Relaxed structures from a DFT study of a free-standing 0.59 nm thick (101) film of WSi2 (I4/mmm); 6 atomic layers, both faces Si-terminated and cut 0.99 Å above the next W layer

They can include metastable forms, forms that only their symmetry keeps from distorting, and reference structures, such as a clean host or a free molecule. Many lattices were held, and may come from another functional.

A film (4 Si and 2 W atoms), relaxed in PBEsol:
6
Lattice="3.2138 0 0 1.6069 4.2191 0 0 0 20" pbc="T T F"
Si 1.607 2.943 7.674
W 3.214 1.149 8.574
Si 3.214 3.62 9.5
Si 1.607 1.824 10.5
W 3.214 0.076 11.426
Si 3.214 2.5 12.326

A film (4 Si and 2 W atoms), relaxed in r2SCAN:
6
Lattice="3.2138 0 0 1.6069 4.2191 0 0 0 20" pbc="T T F"
Si 1.607 2.946 7.67
W 3.214 1.158 8.569
Si 3.214 3.622 9.497
Si 1.607 1.821 10.503
W 3.214 0.066 11.431
Si 3.214 2.497 12.33
